Relaxed structures from a DFT study of an adlayer of Cp on Al/Ir-terminated IrAl(110)

They can include metastable forms and reference structures, such as a clean host or a free molecule. Learned potentials proposed many of the starting structures, and made any amorphous part.

A slab (Al56C15H15Ir56), relaxed in rev-vdW-DF2 with the first 56 atoms held:
142
Lattice="14.7277 0 0 -4.9092 12.1497 0 0 0 25" pbc="T T F"
Al 3.682 0 6
Al 11.046 0 6
Ir 1.227 0.868 6
Ir 8.591 0.868 6
Al 6.137 1.736 6
Al 13.5 1.736 6
Ir 3.682 2.603 6
Ir 11.046 2.603 6
Al 1.227 3.471 6
Al 8.591 3.471 6
Ir -1.227 4.339 6
Ir 6.137 4.339 6
Al 3.682 5.207 6
Al 11.046 5.207 6
Ir 1.227 6.075 6
Ir 8.591 6.075 6
Al -1.227 6.943 6
Al 6.137 6.943 6
Ir 3.682 7.811 6
Ir 11.046 7.811 6
Al 1.227 8.678 6
Al 8.591 8.678 6
Ir -1.227 9.546 6
Ir 6.137 9.546 6
Al -3.682 10.414 6
Al 3.682 10.414 6
Ir 1.227 11.282 6
Ir 8.591 11.282 6
Al 0 0 8.126
Al 7.364 0 8.126
Ir 4.909 0.868 8.126
Ir 12.273 0.868 8.126
Al 2.455 1.736 8.126
Al 9.819 1.736 8.126
Ir 0 2.603 8.126
Ir 7.364 2.603 8.126
Al 4.909 3.471 8.126
Al 12.273 3.471 8.126
Ir 2.455 4.339 8.126
Ir 9.819 4.339 8.126
Al 0 5.207 8.126
Al 7.364 5.207 8.126
Ir -2.455 6.075 8.126
Ir 4.909 6.075 8.126
Al 2.455 6.943 8.126
Al 9.819 6.943 8.126
Ir 0 7.811 8.126
Ir 7.364 7.811 8.126
Al -2.455 8.678 8.126
Al 4.909 8.678 8.126
Ir 2.455 9.546 8.126
Ir 9.819 9.546 8.126
Al 0 10.414 8.126
Al 7.364 10.414 8.126
Ir -2.455 11.282 8.126
Ir 4.909 11.282 8.126
Al 3.692 0.006 10.208
Ir 8.612 0.828 10.243
Ir 1.186 0.909 10.236
Ir 3.677 2.614 10.183
Ir 11.058 2.578 10.201
Al 8.59 3.47 10.23
Ir -1.226 4.339 10.218
Ir 6.131 4.343 10.178
Al 3.684 5.21 10.241
Ir 1.215 6.102 10.208
Ir 8.591 6.069 10.185
Ir 3.658 7.837 10.205
Ir 11.088 7.768 10.237
Al 8.581 8.665 10.215
Ir -1.195 9.497 10.236
Ir 6.116 9.568 10.199
Al -3.681 10.414 10.25
Ir 1.264 11.256 10.245
Ir 8.562 11.329 10.233
Al 11.045 0.001 10.297
Al 6.141 1.738 10.261
Al 13.502 1.74 10.303
Al 1.236 3.48 10.282
Al 11.034 5.198 10.278
Al -1.227 6.938 10.306
Al 6.136 6.933 10.255
Al 1.235 8.675 10.314
Al 3.681 10.417 10.309
Ir 4.867 0.886 12.241
Ir 7.376 2.671 12.24
Ir 9.752 9.488 12.194
Ir -2.39 11.339 12.197
Ir 9.76 4.32 12.269
Ir 2.503 4.366 12.274
Ir 4.898 6.05 12.259
Ir 7.365 7.798 12.258
Ir 12.28 0.923 12.415
Al 9.8 1.748 12.416
Al 2.462 1.778 12.43
Ir -0.049 2.61 12.419
Al 12.199 3.516 12.362
Al 0.064 5.158 12.368
Ir -2.415 6.057 12.411
Al 2.475 6.938 12.446
Al 9.792 6.903 12.425
Ir -0.019 7.753 12.43
Al 4.958 8.597 12.386
Ir 2.517 9.55 12.432
Al 0.013 10.428 12.397
Al 7.36 10.389 12.397
Ir 4.916 11.238 12.412
Al 4.933 3.467 12.505
Al 7.334 5.231 12.545
Al -2.539 8.805 12.533
Al -4.825 12.02 12.535
Al 7.276 0.145 12.619
C 13.006 0.344 14.475
C 14.494 0.256 14.531
C 0.236 1.665 14.486
C 12.592 1.728 14.467
C -0.891 2.564 14.466
C -1.593 6.084 14.463
C -0.359 6.935 14.48
C -2.735 6.966 14.471
C -0.797 8.311 14.484
C -2.286 8.381 14.526
C 3.457 9.517 14.467
C 2.318 10.404 14.514
C 4.687 10.376 14.456
C 4.253 11.755 14.501
C 2.768 11.823 14.584
H 9.783 0.386 14.946
H 1.192 1.956 14.924
H 11.039 6.658 14.905
H -0.207 9.101 14.944
H 5.608 10.021 14.924
H 7.478 11.711 14.919
H 11.687 2.085 14.965
H -0.86 3.512 15
H -1.615 5.13 14.989
H 0.546 6.597 14.99
H 3.471 8.538 14.951
H 1.385 10.107 14.989
H -2.757 9.054 15.249
H -4.681 11.722 15.249
H 7.226 0.324 15.339

A slab (Al56C15H15Ir56), relaxed in rev-vdW-DF2 with the first 56 atoms held:
142
Lattice="14.7277 0 0 -4.9092 12.1497 0 0 0 25" pbc="T T F"
Al 3.682 0 6
Al 11.046 0 6
Ir 1.227 0.868 6
Ir 8.591 0.868 6
Al 6.137 1.736 6
Al 13.5 1.736 6
Ir 3.682 2.603 6
Ir 11.046 2.603 6
Al 1.227 3.471 6
Al 8.591 3.471 6
Ir -1.227 4.339 6
Ir 6.137 4.339 6
Al 3.682 5.207 6
Al 11.046 5.207 6
Ir 1.227 6.075 6
Ir 8.591 6.075 6
Al -1.227 6.943 6
Al 6.137 6.943 6
Ir 3.682 7.811 6
Ir 11.046 7.811 6
Al 1.227 8.678 6
Al 8.591 8.678 6
Ir -1.227 9.546 6
Ir 6.137 9.546 6
Al -3.682 10.414 6
Al 3.682 10.414 6
Ir 1.227 11.282 6
Ir 8.591 11.282 6
Al 0 0 8.126
Al 7.364 0 8.126
Ir 4.909 0.868 8.126
Ir 12.273 0.868 8.126
Al 2.455 1.736 8.126
Al 9.819 1.736 8.126
Ir 0 2.603 8.126
Ir 7.364 2.603 8.126
Al 4.909 3.471 8.126
Al 12.273 3.471 8.126
Ir 2.455 4.339 8.126
Ir 9.819 4.339 8.126
Al 0 5.207 8.126
Al 7.364 5.207 8.126
Ir -2.455 6.075 8.126
Ir 4.909 6.075 8.126
Al 2.455 6.943 8.126
Al 9.819 6.943 8.126
Ir 0 7.811 8.126
Ir 7.364 7.811 8.126
Al -2.455 8.678 8.126
Al 4.909 8.678 8.126
Ir 2.455 9.546 8.126
Ir 9.819 9.546 8.126
Al 0 10.414 8.126
Al 7.364 10.414 8.126
Ir -2.455 11.282 8.126
Ir 4.909 11.282 8.126
Al 3.688 0.003 10.216
Ir 8.611 0.827 10.243
Ir 1.191 0.904 10.244
Ir 3.675 2.614 10.185
Ir 11.06 2.577 10.203
Al 8.592 3.47 10.23
Ir -1.229 4.345 10.225
Ir 6.131 4.341 10.179
Al 3.685 5.21 10.243
Ir 1.217 6.103 10.196
Ir 8.594 6.069 10.186
Ir 3.662 7.833 10.203
Ir 11.081 7.767 10.22
Al 8.586 8.668 10.227
Ir -1.202 9.51 10.2
Ir 6.119 9.567 10.201
Ir 1.262 11.256 10.244
Ir 8.567 11.321 10.241
Al 6.141 1.738 10.265
Al 13.501 1.736 10.306
Al 1.233 3.48 10.284
Al 11.039 5.201 10.285
Al -1.232 6.937 10.292
Al 6.14 6.932 10.258
Al 1.239 8.681 10.3
Al -3.683 10.414 10.253
Al 3.681 10.415 10.31
Al 6.133 12.145 10.301
Ir 4.863 0.877 12.242
Ir 7.384 2.67 12.242
Ir 9.797 9.467 12.219
Ir -2.388 11.299 12.216
Ir 9.773 4.319 12.268
Ir 2.504 4.359 12.275
Ir 4.899 6.051 12.261
Ir 7.377 7.798 12.262
Ir 12.277 0.904 12.411
Al 9.803 1.741 12.417
Al 2.461 1.766 12.431
Ir -0.053 2.603 12.422
Al 12.204 3.516 12.372
Al 0.072 5.159 12.37
Ir -2.394 6.081 12.444
Al 9.801 6.897 12.441
Ir -0.018 7.769 12.373
Al 4.961 8.594 12.386
Ir 2.508 9.534 12.421
Al 0.015 10.41 12.4
Al 7.371 10.38 12.399
Ir 4.902 11.224 12.42
Al 4.938 3.464 12.501
Al 7.338 5.229 12.54
Al 2.468 6.932 12.454
Al -2.482 8.753 12.478
Al 7.277 0.139 12.615
Al -4.817 12.005 12.558
C 14.479 0.291 14.542
C 12.988 0.35 14.474
C 0.194 1.714 14.486
C 12.544 1.726 14.453
C -0.956 2.589 14.453
C -1.374 6.295 14.45
C -0.544 7.54 14.506
C 3.415 9.485 14.462
C 4.641 10.348 14.461
C 2.269 10.365 14.506
C 4.203 11.723 14.509
C 11.968 6.657 14.628
C 2.716 11.786 14.584
H -0.954 5.365 14.837
H 1.133 2.026 14.946
H 11.633 2.068 14.949
C -2.784 8.095 14.935
H 3.432 8.502 14.939
C -1.499 8.591 14.894
H 5.561 9.995 14.934
H 7.472 11.709 14.922
H 9.725 0.356 14.961
H -0.967 3.539 14.989
H 11.212 5.971 15.01
H 1.327 10.051 14.959
H 0.401 7.486 15.059
H -1.226 9.63 15.082
H 11.043 8.663 15.165
H 7.169 0.286 15.337
H -4.7 11.788 15.291

A slab (Al56C15H15Ir56), relaxed in rev-vdW-DF2 with the first 56 atoms held:
142
Lattice="14.7277 0 0 -4.9092 12.1497 0 0 0 25" pbc="T T F"
Al 3.682 0 6
Al 11.046 0 6
Ir 1.227 0.868 6
Ir 8.591 0.868 6
Al 6.137 1.736 6
Al 13.5 1.736 6
Ir 3.682 2.603 6
Ir 11.046 2.603 6
Al 1.227 3.471 6
Al 8.591 3.471 6
Ir -1.227 4.339 6
Ir 6.137 4.339 6
Al 3.682 5.207 6
Al 11.046 5.207 6
Ir 1.227 6.075 6
Ir 8.591 6.075 6
Al -1.227 6.943 6
Al 6.137 6.943 6
Ir 3.682 7.811 6
Ir 11.046 7.811 6
Al 1.227 8.678 6
Al 8.591 8.678 6
Ir -1.227 9.546 6
Ir 6.137 9.546 6
Al -3.682 10.414 6
Al 3.682 10.414 6
Ir 1.227 11.282 6
Ir 8.591 11.282 6
Al 0 0 8.126
Al 7.364 0 8.126
Ir 4.909 0.868 8.126
Ir 12.273 0.868 8.126
Al 2.455 1.736 8.126
Al 9.819 1.736 8.126
Ir 0 2.603 8.126
Ir 7.364 2.603 8.126
Al 4.909 3.471 8.126
Al 12.273 3.471 8.126
Ir 2.455 4.339 8.126
Ir 9.819 4.339 8.126
Al 0 5.207 8.126
Al 7.364 5.207 8.126
Ir -2.455 6.075 8.126
Ir 4.909 6.075 8.126
Al 2.455 6.943 8.126
Al 9.819 6.943 8.126
Ir 0 7.811 8.126
Ir 7.364 7.811 8.126
Al -2.455 8.678 8.126
Al 4.909 8.678 8.126
Ir 2.455 9.546 8.126
Ir 9.819 9.546 8.126
Al 0 10.414 8.126
Al 7.364 10.414 8.126
Ir -2.455 11.282 8.126
Ir 4.909 11.282 8.126
Ir 8.615 0.829 10.24
Ir 1.225 0.866 10.219
Al 6.144 1.735 10.243
Ir 3.667 2.634 10.199
Ir 11.048 2.598 10.191
Al 8.595 3.471 10.242
Ir -1.189 4.296 10.235
Ir 6.132 4.342 10.181
Al 11.034 5.198 10.219
Ir 1.256 6.03 10.236
Ir 8.59 6.069 10.189
Al -1.229 6.941 10.243
Al 6.14 6.937 10.239
Ir 3.669 7.831 10.2
Ir 11.017 7.859 10.233
Al 1.236 8.678 10.238
Ir -1.264 9.586 10.238
Ir 6.126 9.572 10.205
Ir 1.261 11.252 10.242
Ir 8.597 11.257 10.21
Al 3.688 0.007 10.263
Al 11.052 0.001 10.272
Al 13.496 1.728 10.273
Al 1.23 3.469 10.303
Al 3.7 5.209 10.279
Al 8.58 8.671 10.281
Al -3.684 10.416 10.306
Al 3.683 10.414 10.317
Ir 7.378 2.643 12.235
Ir 12.204 6.027 12.193
Ir 0.046 7.848 12.209
Ir 4.914 0.896 12.25
Ir 12.258 0.865 12.286
Ir 9.807 4.343 12.27
Ir 4.955 6.087 12.27
Ir 7.338 7.775 12.269
Al 14.675 0.042 12.369
Al 2.506 1.701 12.36
Al 9.817 1.766 12.438
Ir 0.05 2.601 12.417
Al 4.947 3.497 12.439
Al 12.246 3.455 12.431
Ir 2.461 4.296 12.408
Al 2.494 6.928 12.389
Al 9.779 6.922 12.434
Al 4.946 8.625 12.397
Ir 2.506 9.529 12.428
Ir 9.817 9.585 12.413
Al -0.001 10.439 12.379
Al 7.359 10.388 12.426
Ir 4.913 11.246 12.415
Ir -2.51 11.289 12.421
Al -0.087 5.315 12.524
Al -2.391 8.555 12.536
Al 7.316 0.109 12.593
Al 7.378 5.203 12.559
C 0.912 2.657 14.457
C -0.224 3.547 14.478
C 2.151 3.503 14.457
C 1.726 4.883 14.47
C 0.236 4.962 14.525
C -2.685 8.942 14.535
C 10.554 9.013 14.484
C 3.426 9.511 14.457
C -2.231 10.358 14.48
C 2.273 10.379 14.517
C 4.645 10.385 14.455
C 10.124 10.391 14.465
C -3.371 11.244 14.46
C 4.194 11.755 14.516
C 2.71 11.798 14.592
H -1.174 3.251 14.926
H 2.347 5.664 14.915
H 9.937 8.227 14.925
H 3.455 8.53 14.937
H 5.566 10.046 14.933
H -1.284 10.665 14.928
H 1.551 0.044 14.993
H 9.716 0.392 14.96
H 0.894 1.71 14.995
H 3.059 3.159 14.957
H 1.337 10.051 14.972
H 9.214 10.733 14.961
H -0.231 5.634 15.249
H 7.147 0.318 15.315
H -2.218 8.268 15.259

A slab (Al56C15H15Ir56), relaxed in rev-vdW-DF2 with the first 56 atoms held:
142
Lattice="14.7277 0 0 -4.9092 12.1497 0 0 0 25" pbc="T T F"
Al 3.682 0 6
Al 11.046 0 6
Ir 1.227 0.868 6
Ir 8.591 0.868 6
Al 6.137 1.736 6
Al 13.5 1.736 6
Ir 3.682 2.603 6
Ir 11.046 2.603 6
Al 1.227 3.471 6
Al 8.591 3.471 6
Ir -1.227 4.339 6
Ir 6.137 4.339 6
Al 3.682 5.207 6
Al 11.046 5.207 6
Ir 1.227 6.075 6
Ir 8.591 6.075 6
Al -1.227 6.943 6
Al 6.137 6.943 6
Ir 3.682 7.811 6
Ir 11.046 7.811 6
Al 1.227 8.678 6
Al 8.591 8.678 6
Ir -1.227 9.546 6
Ir 6.137 9.546 6
Al -3.682 10.414 6
Al 3.682 10.414 6
Ir 1.227 11.282 6
Ir 8.591 11.282 6
Al 0 0 8.126
Al 7.364 0 8.126
Ir 4.909 0.868 8.126
Ir 12.273 0.868 8.126
Al 2.455 1.736 8.126
Al 9.819 1.736 8.126
Ir 0 2.603 8.126
Ir 7.364 2.603 8.126
Al 4.909 3.471 8.126
Al 12.273 3.471 8.126
Ir 2.455 4.339 8.126
Ir 9.819 4.339 8.126
Al 0 5.207 8.126
Al 7.364 5.207 8.126
Ir -2.455 6.075 8.126
Ir 4.909 6.075 8.126
Al 2.455 6.943 8.126
Al 9.819 6.943 8.126
Ir 0 7.811 8.126
Ir 7.364 7.811 8.126
Al -2.455 8.678 8.126
Al 4.909 8.678 8.126
Ir 2.455 9.546 8.126
Ir 9.819 9.546 8.126
Al 0 10.414 8.126
Al 7.364 10.414 8.126
Ir -2.455 11.282 8.126
Ir 4.909 11.282 8.126
Al 3.687 0.003 10.225
Ir 8.616 0.833 10.225
Ir 1.19 0.901 10.246
Ir 3.679 2.607 10.186
Ir 11.06 2.576 10.203
Al 8.588 3.469 10.243
Ir -1.228 4.338 10.207
Ir 6.134 4.339 10.185
Al 3.687 5.21 10.246
Ir 1.214 6.105 10.211
Ir 8.592 6.071 10.189
Ir 3.659 7.833 10.198
Ir 11.077 7.779 10.202
Al 8.587 8.67 10.228
Ir -1.192 9.505 10.22
Ir 6.112 9.574 10.212
Ir 1.255 11.26 10.207
Ir 8.566 11.321 10.242
Al 6.139 1.737 10.263
Al 13.502 1.737 10.305
Al 1.237 3.479 10.281
Al 11.027 5.199 10.275
Al -1.225 6.943 10.293
Al 6.138 6.935 10.261
Al 1.226 8.672 10.307
Al -3.682 10.413 10.258
Al 3.684 10.42 10.294
Al 6.134 12.147 10.311
Ir 9.789 9.476 12.222
Ir -2.383 11.287 12.224
Ir 4.893 0.864 12.252
Ir 7.378 2.624 12.256
Ir 9.776 4.314 12.272
Ir 2.509 4.363 12.273
Ir 4.909 6.045 12.264
Ir 7.384 7.801 12.262
Ir 12.287 0.909 12.413
Al 9.802 1.741 12.423
Al 2.476 1.759 12.424
Ir -0.047 2.623 12.413
Al 12.214 3.531 12.368
Al 0.065 5.166 12.356
Ir -2.421 6.088 12.37
Ir -0.021 7.76 12.443
Al 4.962 8.594 12.394
Ir 2.504 9.557 12.379
Al 0.028 10.419 12.414
Al 7.368 10.387 12.414
Ir 4.872 11.24 12.444
Al 7.301 0.066 12.53
Al 4.939 3.454 12.514
Al 7.345 5.214 12.527
Al 2.492 6.945 12.468
Al 9.811 6.897 12.457
Al -2.508 8.73 12.495
Al -4.808 12.013 12.573
C -0.948 2.643 14.449
C 14.504 0.349 14.549
C 13.012 0.397 14.48
C 0.208 1.775 14.485
C 12.558 1.77 14.451
C -1.949 6.431 14.505
C -0.505 6.832 14.456
C 2.985 9.895 14.524
C 4.421 10.321 14.465
C -0.429 8.262 14.628
C 4.471 11.75 14.65
H 0.274 6.16 14.831
H 5.208 9.654 14.829
H 1.146 2.098 14.94
H 11.643 2.109 14.944
H -0.965 3.615 14.947
C -2.654 7.662 14.9
C -1.786 8.73 14.946
C 2.264 11.109 14.941
H 7.512 11.751 14.938
C 8.022 0.042 14.987
H 10.259 0.124 15.024
H -2.209 5.517 15.05
H 0.457 8.764 15.016
H 11.002 7.71 15.098
H 2.768 8.963 15.058
H 1.192 11.149 15.14
H 7.745 1.066 15.232
H -2.045 9.76 15.19
H -4.677 11.856 15.309

A slab (Al56C20H20Ir56), relaxed in rev-vdW-DF2 with the first 56 atoms held:
152
Lattice="14.7277 0 0 -4.9092 12.1497 0 0 0 25" pbc="T T F"
Al 3.682 0 6
Al 11.046 0 6
Ir 1.227 0.868 6
Ir 8.591 0.868 6
Al 6.137 1.736 6
Al 13.5 1.736 6
Ir 3.682 2.603 6
Ir 11.046 2.603 6
Al 1.227 3.471 6
Al 8.591 3.471 6
Ir -1.227 4.339 6
Ir 6.137 4.339 6
Al 3.682 5.207 6
Al 11.046 5.207 6
Ir 1.227 6.075 6
Ir 8.591 6.075 6
Al -1.227 6.943 6
Al 6.137 6.943 6
Ir 3.682 7.811 6
Ir 11.046 7.811 6
Al 1.227 8.678 6
Al 8.591 8.678 6
Ir -1.227 9.546 6
Ir 6.137 9.546 6
Al -3.682 10.414 6
Al 3.682 10.414 6
Ir 1.227 11.282 6
Ir 8.591 11.282 6
Al 0 0 8.126
Al 7.364 0 8.126
Ir 4.909 0.868 8.126
Ir 12.273 0.868 8.126
Al 2.455 1.736 8.126
Al 9.819 1.736 8.126
Ir 0 2.603 8.126
Ir 7.364 2.603 8.126
Al 4.909 3.471 8.126
Al 12.273 3.471 8.126
Ir 2.455 4.339 8.126
Ir 9.819 4.339 8.126
Al 0 5.207 8.126
Al 7.364 5.207 8.126
Ir -2.455 6.075 8.126
Ir 4.909 6.075 8.126
Al 2.455 6.943 8.126
Al 9.819 6.943 8.126
Ir 0 7.811 8.126
Ir 7.364 7.811 8.126
Al -2.455 8.678 8.126
Al 4.909 8.678 8.126
Ir 2.455 9.546 8.126
Ir 9.819 9.546 8.126
Al 0 10.414 8.126
Al 7.364 10.414 8.126
Ir -2.455 11.282 8.126
Ir 4.909 11.282 8.126
Al 3.682 0 10.19
Ir 8.621 0.821 10.231
Ir 1.18 0.907 10.235
Al 6.139 1.739 10.247
Ir 11.063 2.581 10.199
Ir 3.651 2.658 10.235
Al 8.598 3.479 10.205
Ir -1.227 4.335 10.218
Ir 6.097 4.384 10.232
Ir 1.227 6.075 10.222
Ir 8.591 6.075 10.182
Ir 3.682 7.815 10.218
Ir 11.086 7.766 10.232
Al 8.584 8.67 10.205
Ir -1.196 9.492 10.235
Ir 6.12 9.568 10.198
Al -3.684 10.411 10.247
Ir 1.275 11.243 10.235
Ir 8.561 11.329 10.231
Al 11.046 0 10.289
Al 13.498 1.736 10.3
Al 1.22 3.474 10.299
Al 3.681 5.212 10.299
Al 11.037 5.201 10.272
Al -1.226 6.937 10.299
Al 6.145 6.949 10.272
Al 1.234 8.676 10.299
Al 3.684 10.414 10.3
Ir 4.854 0.828 12.195
Ir 7.435 2.667 12.19
Ir 9.748 9.483 12.19
Ir -2.399 11.322 12.195
Ir 9.786 4.322 12.263
Ir 7.396 7.828 12.263
Ir 12.269 0.91 12.408
Al 2.444 1.737 12.389
Al 9.818 1.748 12.412
Ir -0.069 2.59 12.433
Al 12.2 3.514 12.371
Ir 2.482 4.391 12.431
Al 0.029 5.152 12.353
Al 7.378 5.245 12.429
Ir -2.411 6.062 12.411
Ir 4.866 6.088 12.411
Al 9.804 6.905 12.429
Al 2.426 6.999 12.353
Ir -0.027 7.759 12.43
Al 4.983 8.636 12.371
Ir 2.524 9.56 12.433
Al 0.011 10.413 12.389
Al 7.365 10.402 12.412
Ir 4.914 11.24 12.408
Al 5.009 3.351 12.526
Al -2.554 8.799 12.526
Al 7.279 0.15 12.562
Al -4.824 11.999 12.562
C 14.441 0.243 14.543
C 12.954 0.33 14.475
C 0.177 1.655 14.491
C 12.536 1.714 14.462
C -0.951 2.554 14.471
C 3.292 3.801 14.484
C 4.775 3.754 14.53
C 2.832 5.169 14.475
C 5.205 5.172 14.476
C 4.052 6.04 14.463
C -1.596 6.111 14.463
C -2.75 6.979 14.476
C -0.376 6.981 14.475
C -0.835 8.349 14.484
C -2.318 8.397 14.53
C 3.406 9.597 14.471
C 4.647 10.436 14.463
C 2.279 10.498 14.491
C 4.231 11.82 14.475
C 2.744 11.909 14.543
H 9.765 0.452 14.914
H 11.624 2.07 14.947
H 2.707 2.999 14.933
H 6.158 5.495 14.902
H 11.026 6.657 14.903
H -0.25 9.151 14.933
H 5.559 10.078 14.947
H 7.421 11.697 14.914
H 1.122 1.934 14.954
H -0.929 3.502 15.009
H -1.604 5.159 14.994
H 1.938 5.474 15.021
H 0.518 6.676 15.02
H 4.059 6.992 14.993
H 3.382 8.65 15.011
H 1.333 10.221 14.953
H 5.267 3.069 15.225
H -2.81 9.082 15.225
H 7.202 0.428 15.282
H 9.985 11.725 15.282

A slab (Al56C20H20Ir56), relaxed in rev-vdW-DF2 with the first 56 atoms held:
152
Lattice="14.7277 0 0 -4.9092 12.1497 0 0 0 25" pbc="T T F"
Al 3.682 0 6
Al 11.046 0 6
Ir 1.227 0.868 6
Ir 8.591 0.868 6
Al 6.137 1.736 6
Al 13.5 1.736 6
Ir 3.682 2.603 6
Ir 11.046 2.603 6
Al 1.227 3.471 6
Al 8.591 3.471 6
Ir -1.227 4.339 6
Ir 6.137 4.339 6
Al 3.682 5.207 6
Al 11.046 5.207 6
Ir 1.227 6.075 6
Ir 8.591 6.075 6
Al -1.227 6.943 6
Al 6.137 6.943 6
Ir 3.682 7.811 6
Ir 11.046 7.811 6
Al 1.227 8.678 6
Al 8.591 8.678 6
Ir -1.227 9.546 6
Ir 6.137 9.546 6
Al -3.682 10.414 6
Al 3.682 10.414 6
Ir 1.227 11.282 6
Ir 8.591 11.282 6
Al 0 0 8.126
Al 7.364 0 8.126
Ir 4.909 0.868 8.126
Ir 12.273 0.868 8.126
Al 2.455 1.736 8.126
Al 9.819 1.736 8.126
Ir 0 2.603 8.126
Ir 7.364 2.603 8.126
Al 4.909 3.471 8.126
Al 12.273 3.471 8.126
Ir 2.455 4.339 8.126
Ir 9.819 4.339 8.126
Al 0 5.207 8.126
Al 7.364 5.207 8.126
Ir -2.455 6.075 8.126
Ir 4.909 6.075 8.126
Al 2.455 6.943 8.126
Al 9.819 6.943 8.126
Ir 0 7.811 8.126
Ir 7.364 7.811 8.126
Al -2.455 8.678 8.126
Al 4.909 8.678 8.126
Ir 2.455 9.546 8.126
Ir 9.819 9.546 8.126
Al 0 10.414 8.126
Al 7.364 10.414 8.126
Ir -2.455 11.282 8.126
Ir 4.909 11.282 8.126
Ir 1.225 0.867 10.189
Ir 3.708 2.571 10.198
Ir 11.043 2.588 10.244
Al 1.226 3.468 10.218
Ir 6.168 4.298 10.212
Ir -1.245 4.369 10.21
Ir 8.621 6.049 10.195
Ir 1.203 6.117 10.24
Al 6.143 6.942 10.214
Ir 3.64 7.843 10.241
Ir 11.077 7.776 10.221
Al 8.6 8.671 10.25
Ir -1.211 9.523 10.203
Ir 6.113 9.575 10.193
Al -3.686 10.411 10.233
Ir 1.224 11.278 10.203
Ir 8.571 11.314 10.199
Al 11.041 0.01 10.303
Ir 8.604 0.871 10.258
Al 6.14 1.734 10.276
Al 13.51 1.737 10.279
Al 8.597 3.458 10.309
Al 3.68 5.204 10.255
Al 11.053 5.212 10.276
Al -1.225 6.946 10.306
Al 1.227 8.679 10.301
Al 3.682 10.415 10.289
Al -1.249 12.144 10.268
Ir 2.414 4.268 12.219
Ir 4.975 6.076 12.217
Ir 7.34 7.794 12.236
Ir 9.842 9.569 12.245
Ir 0.047 2.624 12.268
Al 12.336 3.424 12.348
Ir -2.49 11.254 12.267
Al 2.481 12.11 12.327
Al 0.018 0.02 12.448
Ir 12.27 0.832 12.403
Ir 4.936 0.879 12.359
Ir 7.295 2.582 12.417
Ir 9.867 4.407 12.356
Al 0.007 5.199 12.427
Al 7.387 5.218 12.406
Ir 12.245 6.051 12.434
Ir 0.016 7.858 12.414
Al -2.467 8.687 12.423
Al 4.916 8.655 12.389
Ir 2.401 9.557 12.416
Al 7.424 10.337 12.363
Al -0.06 10.475 12.371
Ir 4.97 11.258 12.41
Al 2.457 1.693 12.461
Al 4.831 3.529 12.487
Al 9.75 7.023 12.535
Al 2.554 6.789 12.597
Al 9.77 1.854 12.68
C 6.819 1.677 14.431
C 11.818 5.15 14.448
C 5.999 11.13 14.413
C 7.194 12.034 14.419
C 11.615 1.242 14.512
C 5.376 1.268 14.49
C 10.383 4.706 14.495
C 0.729 7.355 14.487
C 0.276 8.729 14.452
C 2.653 8.73 14.486
C 1.499 9.601 14.451
C 4.82 11.964 14.498
C 10.121 1.258 14.613
C 6.89 3.106 14.61
C 11.846 6.58 14.638
C 2.22 7.303 14.56
H 7.593 1.017 14.824
H 12.614 4.5 14.824
C 4.67 2.495 14.895
C 5.535 3.567 14.938
C 9.647 5.909 14.92
H 0.134 6.562 14.947
H 3.595 9.045 14.942
H -0.641 9.072 14.938
H 6.06 10.133 14.856
H 1.477 10.575 14.946
H 8.133 11.706 14.869
H 5.127 0.354 15.04
H 12.222 2.019 14.982
H 7.781 3.61 14.985
H 10.168 3.772 15.024
C 10.482 7.003 14.977
H -2.01 7.115 15.013
H 3.925 11.582 14.996
H 3.599 2.543 15.094
H 8.575 5.933 15.118
H 5.271 4.597 15.175
H 10.193 8.022 15.229
H 2.67 6.67 15.332
H 9.707 1.798 15.478
